Relaxed structures from a DFT study of H2S adsorbed on Co(0001), with a full layer of H in fcc hollows

They can include metastable forms and reference structures, such as a clean host or a free molecule. Learned potentials proposed many of the starting structures, and made any amorphous part.

A slab (Co64H18S, net moment 115.7 μB), relaxed in r2SCAN+rVV10 with the first 32 atoms held:
83
Lattice="9.8533 0 0 -4.9267 8.5332 0 0 0 24" pbc="T T F"
Co 0 1.422 5
Co 2.463 1.422 5
Co 4.927 1.422 5
Co 7.39 1.422 5
Co -1.232 3.555 5
Co 1.232 3.555 5
Co 3.695 3.555 5
Co 6.158 3.555 5
Co -2.463 5.689 5
Co 0 5.689 5
Co 2.463 5.689 5
Co 4.927 5.689 5
Co -3.695 7.822 5
Co -1.232 7.822 5
Co 1.232 7.822 5
Co 3.695 7.822 5
Co 1.232 0.711 7.001
Co 3.695 0.711 7.001
Co 6.158 0.711 7.001
Co 8.622 0.711 7.001
Co 0 2.844 7.001
Co 2.463 2.844 7.001
Co 4.927 2.844 7.001
Co 7.39 2.844 7.001
Co -1.232 4.978 7.001
Co 1.232 4.978 7.001
Co 3.695 4.978 7.001
Co 6.158 4.978 7.001
Co -2.463 7.111 7.001
Co 0 7.111 7.001
Co 2.463 7.111 7.001
Co 4.927 7.111 7.001
Co -0.025 1.436 9.055
Co 2.439 1.436 9.054
Co 4.902 1.435 9.053
Co 7.365 1.436 9.054
Co -1.256 3.569 9.053
Co 1.207 3.57 9.054
Co 3.67 3.569 9.052
Co 6.134 3.569 9.052
Co -2.487 5.703 9.053
Co -0.024 5.703 9.054
Co 2.438 5.703 9.053
Co 4.902 5.703 9.053
Co -3.72 7.836 9.054
Co -1.256 7.836 9.054
Co 1.207 7.836 9.054
Co 3.67 7.836 9.055
Co 1.208 0.724 11.036
Co 3.671 0.725 11.037
Co 6.133 0.726 11.037
Co 8.598 0.726 11.035
Co -0.025 2.858 11.036
Co 2.44 2.859 11.036
Co 4.903 2.851 11.029
Co 7.365 2.857 11.036
Co -1.255 4.992 11.036
Co 1.208 4.989 11.036
Co 3.664 4.996 11.031
Co 6.139 4.994 11.027
Co -2.486 7.125 11.036
Co -0.026 7.125 11.036
Co 2.441 7.124 11.036
Co 4.901 7.124 11.04
H 4.899 4.276 11.928
H 2.443 0.012 11.962
H 4.906 0.012 11.963
H 7.368 0.013 11.959
H 9.833 0.009 11.963
H 1.211 2.145 11.96
H 3.674 2.145 11.961
H 6.138 2.146 11.963
H 8.6 2.146 11.963
H -0.021 4.278 11.962
H 2.445 4.278 11.965
H 7.372 4.276 11.957
H -1.254 6.41 11.964
H 1.209 6.412 11.958
H 3.677 6.41 11.97
H 6.137 6.416 11.959
H 4.781 5.411 14.293
S 5.385 4.307 14.759
H 5.321 4.743 16.029

A slab (Co64H18S, net moment 115.7 μB), relaxed in r2SCAN+rVV10 with the first 32 atoms held:
83
Lattice="9.8533 0 0 -4.9267 8.5332 0 0 0 24" pbc="T T F"
Co 0 1.422 5
Co 2.463 1.422 5
Co 4.927 1.422 5
Co 7.39 1.422 5
Co -1.232 3.555 5
Co 1.232 3.555 5
Co 3.695 3.555 5
Co 6.158 3.555 5
Co -2.463 5.689 5
Co 0 5.689 5
Co 2.463 5.689 5
Co 4.927 5.689 5
Co -3.695 7.822 5
Co -1.232 7.822 5
Co 1.232 7.822 5
Co 3.695 7.822 5
Co 1.232 0.711 7.001
Co 3.695 0.711 7.001
Co 6.158 0.711 7.001
Co 8.622 0.711 7.001
Co 0 2.844 7.001
Co 2.463 2.844 7.001
Co 4.927 2.844 7.001
Co 7.39 2.844 7.001
Co -1.232 4.978 7.001
Co 1.232 4.978 7.001
Co 3.695 4.978 7.001
Co 6.158 4.978 7.001
Co -2.463 7.111 7.001
Co 0 7.111 7.001
Co 2.463 7.111 7.001
Co 4.927 7.111 7.001
Co -0.028 1.438 9.053
Co 2.437 1.438 9.052
Co 4.901 1.438 9.053
Co 7.363 1.437 9.054
Co -1.259 3.571 9.054
Co 1.205 3.571 9.054
Co 3.668 3.571 9.054
Co 6.131 3.571 9.054
Co -2.49 5.703 9.053
Co -0.027 5.704 9.054
Co 2.437 5.704 9.055
Co 4.9 5.704 9.054
Co -3.722 7.837 9.052
Co -1.258 7.837 9.052
Co 1.205 7.838 9.054
Co 3.668 7.838 9.054
Co 1.2 0.729 11.028
Co 3.676 0.73 11.03
Co 6.131 0.725 11.037
Co 8.596 0.726 11.037
Co -0.026 2.86 11.036
Co 2.438 2.858 11.037
Co 4.899 2.859 11.037
Co 7.365 2.86 11.036
Co -1.257 4.993 11.036
Co 1.206 4.992 11.036
Co 3.669 4.993 11.037
Co 6.132 4.993 11.036
Co -2.489 7.12 11.028
Co -0.027 7.127 11.038
Co 2.438 7.125 11.036
Co 4.901 7.126 11.037
H 2.444 0.015 11.925
H 4.9 0.013 11.967
H 7.367 0.014 11.961
H 9.83 0.011 11.961
H 1.209 2.149 11.96
H 3.67 2.143 11.966
H 6.137 2.147 11.959
H 8.6 2.146 11.963
H -0.023 4.279 11.962
H 2.441 4.279 11.961
H 4.904 4.279 11.963
H 7.367 4.281 11.961
H -1.252 6.412 11.962
H 1.208 6.413 11.961
H 3.673 6.413 11.962
H 6.133 6.414 11.96
H 3.321 0.493 14.336
S -2.735 8.429 14.748
H 2.512 0.065 16.042

A slab (Co64H18S, net moment 115.7 μB), relaxed in r2SCAN+rVV10 with the first 32 atoms held:
83
Lattice="9.8533 0 0 -4.9267 8.5332 0 0 0 24" pbc="T T F"
Co 0 1.422 5
Co 2.463 1.422 5
Co 4.927 1.422 5
Co 7.39 1.422 5
Co -1.232 3.555 5
Co 1.232 3.555 5
Co 3.695 3.555 5
Co 6.158 3.555 5
Co -2.463 5.689 5
Co 0 5.689 5
Co 2.463 5.689 5
Co 4.927 5.689 5
Co -3.695 7.822 5
Co -1.232 7.822 5
Co 1.232 7.822 5
Co 3.695 7.822 5
Co 1.232 0.711 7.001
Co 3.695 0.711 7.001
Co 6.158 0.711 7.001
Co 8.622 0.711 7.001
Co 0 2.844 7.001
Co 2.463 2.844 7.001
Co 4.927 2.844 7.001
Co 7.39 2.844 7.001
Co -1.232 4.978 7.001
Co 1.232 4.978 7.001
Co 3.695 4.978 7.001
Co 6.158 4.978 7.001
Co -2.463 7.111 7.001
Co 0 7.111 7.001
Co 2.463 7.111 7.001
Co 4.927 7.111 7.001
Co -0.025 1.437 9.053
Co 2.439 1.437 9.053
Co 4.902 1.437 9.053
Co 7.364 1.437 9.054
Co -1.257 3.57 9.054
Co 1.207 3.57 9.052
Co 3.67 3.57 9.054
Co 6.133 3.57 9.054
Co -2.489 5.702 9.053
Co -0.025 5.703 9.055
Co 2.438 5.703 9.055
Co 4.902 5.703 9.054
Co -3.72 7.836 9.053
Co -1.257 7.837 9.052
Co 1.207 7.837 9.055
Co 3.67 7.836 9.052
Co 1.206 0.726 11.025
Co 3.677 0.729 11.034
Co 6.134 0.723 11.035
Co 8.593 0.728 11.034
Co -0.029 2.861 11.034
Co 2.443 2.86 11.035
Co 4.899 2.857 11.037
Co 7.37 2.856 11.036
Co -1.254 4.992 11.035
Co 1.208 4.99 11.037
Co 3.67 4.992 11.036
Co 6.133 4.995 11.037
Co -2.488 7.118 11.034
Co -0.026 7.126 11.037
Co 2.44 7.125 11.037
Co 4.903 7.121 11.035
H 2.457 0.004 11.935
H 9.819 0.006 11.945
H 1.209 2.16 11.945
H 4.904 0.013 11.965
H 7.369 0.012 11.962
H 3.669 2.141 11.97
H 6.138 2.147 11.957
H 8.605 2.143 11.969
H -0.021 4.278 11.962
H 2.442 4.277 11.964
H 4.906 4.278 11.96
H 7.368 4.277 11.957
H -1.255 6.413 11.965
H 1.21 6.412 11.96
H 3.675 6.412 11.964
H 6.139 6.419 11.97
H 2.582 1.039 14.35
H -3.331 7.918 14.35
S 1.455 0.59 14.925

A slab (Co64H18S, net moment 115.7 μB), relaxed in r2SCAN+rVV10 with the first 32 atoms held:
83
Lattice="9.8533 0 0 -4.9267 8.5332 0 0 0 24" pbc="T T F"
Co 0 1.422 5
Co 2.463 1.422 5
Co 4.927 1.422 5
Co 7.39 1.422 5
Co -1.232 3.555 5
Co 1.232 3.555 5
Co 3.695 3.555 5
Co 6.158 3.555 5
Co -2.463 5.689 5
Co 0 5.689 5
Co 2.463 5.689 5
Co 4.927 5.689 5
Co -3.695 7.822 5
Co -1.232 7.822 5
Co 1.232 7.822 5
Co 3.695 7.822 5
Co 1.232 0.711 7.001
Co 3.695 0.711 7.001
Co 6.158 0.711 7.001
Co 8.622 0.711 7.001
Co 0 2.844 7.001
Co 2.463 2.844 7.001
Co 4.927 2.844 7.001
Co 7.39 2.844 7.001
Co -1.232 4.978 7.001
Co 1.232 4.978 7.001
Co 3.695 4.978 7.001
Co 6.158 4.978 7.001
Co -2.463 7.111 7.001
Co 0 7.111 7.001
Co 2.463 7.111 7.001
Co 4.927 7.111 7.001
Co -0.025 1.436 9.053
Co 2.439 1.436 9.053
Co 4.902 1.437 9.054
Co 7.365 1.437 9.054
Co -1.257 3.57 9.053
Co 1.207 3.569 9.051
Co 3.671 3.57 9.053
Co 6.134 3.57 9.054
Co -2.488 5.702 9.053
Co -0.025 5.703 9.055
Co 2.439 5.703 9.055
Co 4.902 5.702 9.054
Co -3.72 7.836 9.053
Co -1.256 7.836 9.052
Co 1.207 7.836 9.055
Co 3.67 7.837 9.052
Co 1.208 0.722 11.025
Co 3.674 0.727 11.037
Co 6.134 0.723 11.034
Co 8.594 0.729 11.037
Co -0.032 2.861 11.034
Co 2.447 2.861 11.033
Co 4.899 2.857 11.037
Co 7.37 2.856 11.036
Co -1.254 4.992 11.035
Co 1.208 4.989 11.037
Co 3.67 4.992 11.036
Co 6.134 4.995 11.037
Co -2.487 7.12 11.034
Co -0.025 7.125 11.036
Co 2.441 7.125 11.037
Co 4.903 7.12 11.034
H 2.455 0.004 11.946
H 9.82 0.005 11.945
H 1.21 2.162 11.932
H 4.904 0.012 11.963
H 7.371 0.012 11.964
H 3.669 2.142 11.972
H 6.137 2.147 11.957
H 8.607 2.142 11.974
H -0.021 4.276 11.965
H 2.443 4.277 11.965
H 4.907 4.279 11.961
H 7.367 4.279 11.957
H -1.252 6.412 11.962
H 1.211 6.412 11.959
H 3.674 6.411 11.963
H 6.139 6.417 11.967
H 2.219 1.693 14.35
H 0.293 1.754 14.358
S 1.235 0.979 14.92

A slab (Co64H18S, net moment 115 μB), relaxed in r2SCAN+rVV10 with the first 32 atoms held:
83
Lattice="9.8533 0 0 -4.9267 8.5332 0 0 0 24" pbc="T T F"
Co 0 1.422 5
Co 2.463 1.422 5
Co 4.927 1.422 5
Co 7.39 1.422 5
Co -1.232 3.555 5
Co 1.232 3.555 5
Co 3.695 3.555 5
Co 6.158 3.555 5
Co -2.463 5.689 5
Co 0 5.689 5
Co 2.463 5.689 5
Co 4.927 5.689 5
Co -3.695 7.822 5
Co -1.232 7.822 5
Co 1.232 7.822 5
Co 3.695 7.822 5
Co 1.232 0.711 7.001
Co 3.695 0.711 7.001
Co 6.158 0.711 7.001
Co 8.622 0.711 7.001
Co 0 2.844 7.001
Co 2.463 2.844 7.001
Co 4.927 2.844 7.001
Co 7.39 2.844 7.001
Co -1.232 4.978 7.001
Co 1.232 4.978 7.001
Co 3.695 4.978 7.001
Co 6.158 4.978 7.001
Co -2.463 7.111 7.001
Co 0 7.111 7.001
Co 2.463 7.111 7.001
Co 4.927 7.111 7.001
Co -0.034 1.4 9.033
Co 2.457 1.399 9.036
Co 4.914 1.441 9.046
Co 7.363 1.442 9.045
Co -1.27 3.574 9.039
Co 1.21 3.591 9.016
Co 3.69 3.572 9.039
Co 6.138 3.571 9.049
Co -2.485 5.696 9.049
Co -1.24 7.822 9.038
Co 3.663 7.823 9.039
Co -0.022 5.698 9.056
Co 2.442 5.7 9.055
Co 4.906 5.697 9.054
Co -3.715 7.841 9.061
Co 1.212 7.834 9.057
H 1.211 2.053 10.186
Co 3.716 0.713 11.007
Co 8.562 0.714 11.004
Co -0.066 2.898 10.971
Co 2.482 2.897 10.972
Co 4.917 2.866 11.032
Co 7.354 2.862 11.035
Co 6.136 4.992 11.025
Co -2.477 7.116 11
Co -0.023 7.127 11.043
Co 2.445 7.123 11.038
Co 4.9 7.122 11.006
Co 6.135 0.712 11.058
Co -1.248 5.009 11.067
Co 1.211 4.972 11.056
Co 3.672 5.008 11.06
Co 1.205 0.771 11.332
H 3.676 2.131 11.918
H 8.596 2.132 11.917
H 6.141 6.428 11.923
H -2.408 8.496 11.948
H 4.928 0.001 11.998
H 7.359 0.004 11.983
H 6.135 2.138 11.968
H -0.007 4.273 11.996
H 2.438 4.279 11.991
H 4.912 4.289 11.962
H 7.367 4.286 11.961
H -1.244 6.419 11.981
H 1.213 6.409 11.952
H 3.667 6.417 11.972
H 4.829 8.497 11.966
S 1.22 1.459 13.696
H 2.115 2.462 13.812
H 0.182 2.304 13.851

A slab (Co64H18S, net moment 98.7 μB), relaxed in rev-vdW-DF2 with the first 32 atoms held:
83
Lattice="9.8918 0 0 -4.9459 8.5665 0 0 0 24.0936" pbc="T T F"
Co 0 1.428 5.02
Co 2.473 1.428 5.02
Co 4.946 1.428 5.02
Co 7.419 1.428 5.02
Co -1.237 3.569 5.02
Co 1.237 3.569 5.02
Co 3.709 3.569 5.02
Co 6.182 3.569 5.02
Co -2.473 5.711 5.02
Co 0 5.711 5.02
Co 2.473 5.711 5.02
Co 4.946 5.711 5.02
Co -3.709 7.853 5.02
Co -1.237 7.853 5.02
Co 1.237 7.853 5.02
Co 3.709 7.853 5.02
Co 1.237 0.714 7.028
Co 3.709 0.714 7.028
Co 6.182 0.714 7.028
Co 8.656 0.714 7.028
Co 0 2.855 7.028
Co 2.473 2.855 7.028
Co 4.946 2.855 7.028
Co 7.419 2.855 7.028
Co -1.237 4.997 7.028
Co 1.237 4.997 7.028
Co 3.709 4.997 7.028
Co 6.182 4.997 7.028
Co -2.473 7.139 7.028
Co 0 7.139 7.028
Co 2.473 7.139 7.028
Co 4.946 7.139 7.028
Co -0.001 1.429 9.048
Co 2.472 1.428 9.048
Co 4.945 1.428 9.048
Co 7.418 1.428 9.048
Co -1.238 3.57 9.048
Co 1.235 3.57 9.048
Co 3.708 3.57 9.047
Co 6.181 3.57 9.047
Co -2.474 5.712 9.047
Co -0.001 5.712 9.048
Co 2.471 5.712 9.047
Co 4.945 5.712 9.046
Co -3.71 7.854 9.047
Co -1.237 7.854 9.048
Co 1.235 7.853 9.048
Co 3.708 7.854 9.047
Co 1.235 0.715 11.03
Co 3.707 0.715 11.03
Co 6.18 0.716 11.03
Co 8.653 0.715 11.03
Co -0.002 2.857 11.03
Co 2.471 2.857 11.029
Co 4.944 2.856 11.027
Co 7.417 2.857 11.03
Co -1.239 4.998 11.03
Co 1.235 4.998 11.03
Co 3.707 4.997 11.026
Co 6.181 4.998 11.026
Co -2.474 7.141 11.027
Co -0.003 7.14 11.03
Co 2.47 7.141 11.029
Co 4.944 7.141 11.026
H 4.94 4.285 11.945
H 3.704 6.429 11.945
H 6.177 6.429 11.945
H 2.468 0.003 11.952
H 4.94 0.003 11.952
H 7.413 0.002 11.952
H 9.888 0.001 11.952
H 1.232 2.144 11.952
H 3.705 2.145 11.952
H 6.177 2.146 11.953
H 8.65 2.145 11.952
H -0.005 4.287 11.952
H 2.469 4.286 11.952
H 7.413 4.287 11.952
H -1.243 6.427 11.953
H 1.232 6.428 11.953
H 4.494 6.369 14.333
S 5.349 5.416 14.771
H 5.141 5.752 16.066

A slab (Co64H18S, net moment 100.5 μB), relaxed in vdW-DF2 with the first 32 atoms held:
83
Lattice="10.2031 0 0 -5.1016 8.8362 0 0 0 24.852" pbc="T T F"
Co 0 1.472 5.178
Co 2.55 1.472 5.178
Co 5.102 1.472 5.178
Co 7.652 1.472 5.178
Co -1.276 3.681 5.178
Co 1.276 3.681 5.178
Co 3.826 3.681 5.178
Co 6.377 3.681 5.178
Co -2.55 5.891 5.178
Co 0 5.891 5.178
Co 2.55 5.891 5.178
Co 5.102 5.891 5.178
Co -3.826 8.1 5.178
Co -1.276 8.1 5.178
Co 1.276 8.1 5.178
Co 3.826 8.1 5.178
Co 1.276 0.736 7.25
Co 3.826 0.736 7.25
Co 6.377 0.736 7.25
Co 8.928 0.736 7.25
Co 0 2.945 7.25
Co 2.55 2.945 7.25
Co 5.102 2.945 7.25
Co 7.652 2.945 7.25
Co -1.276 5.155 7.25
Co 1.276 5.155 7.25
Co 3.826 5.155 7.25
Co 6.377 5.155 7.25
Co -2.55 7.363 7.25
Co 0 7.363 7.25
Co 2.55 7.363 7.25
Co 5.102 7.363 7.25
Co -0.003 1.474 9.333
Co 2.548 1.474 9.333
Co 5.099 1.474 9.333
Co 7.65 1.474 9.333
Co -1.278 3.683 9.333
Co 1.273 3.684 9.333
Co 3.823 3.683 9.331
Co 6.375 3.683 9.332
Co -2.553 5.893 9.332
Co -0.003 5.893 9.333
Co 2.547 5.893 9.332
Co 5.099 5.893 9.331
Co -3.829 8.102 9.332
Co -1.278 8.102 9.333
Co 1.272 8.102 9.333
Co 3.823 8.102 9.332
Co 1.271 0.739 11.38
Co 3.822 0.739 11.38
Co 6.372 0.74 11.38
Co 8.923 0.739 11.38
Co -0.005 2.948 11.379
Co 2.546 2.948 11.379
Co 5.097 2.946 11.376
Co 7.648 2.949 11.38
Co -1.28 5.157 11.379
Co 1.271 5.157 11.38
Co 3.82 5.157 11.373
Co 6.374 5.157 11.373
Co -2.554 7.367 11.377
Co -0.005 7.366 11.38
Co 2.546 7.367 11.379
Co 5.097 7.368 11.375
H 2.542 0.005 12.271
H 5.093 0.005 12.271
H 7.644 0.004 12.272
H 10.196 0.004 12.272
H 1.267 2.214 12.271
H 3.818 2.214 12.271
H 6.369 2.215 12.272
H 8.919 2.214 12.271
H -0.008 4.423 12.271
H 2.544 4.423 12.27
H 5.092 4.424 12.259
H 7.644 4.423 12.27
H -1.285 6.631 12.271
H 1.268 6.633 12.272
H 3.819 6.632 12.267
H 6.368 6.633 12.264
H 4.503 6.315 14.776
S 5.379 5.393 15.225
H 5.145 5.709 16.516
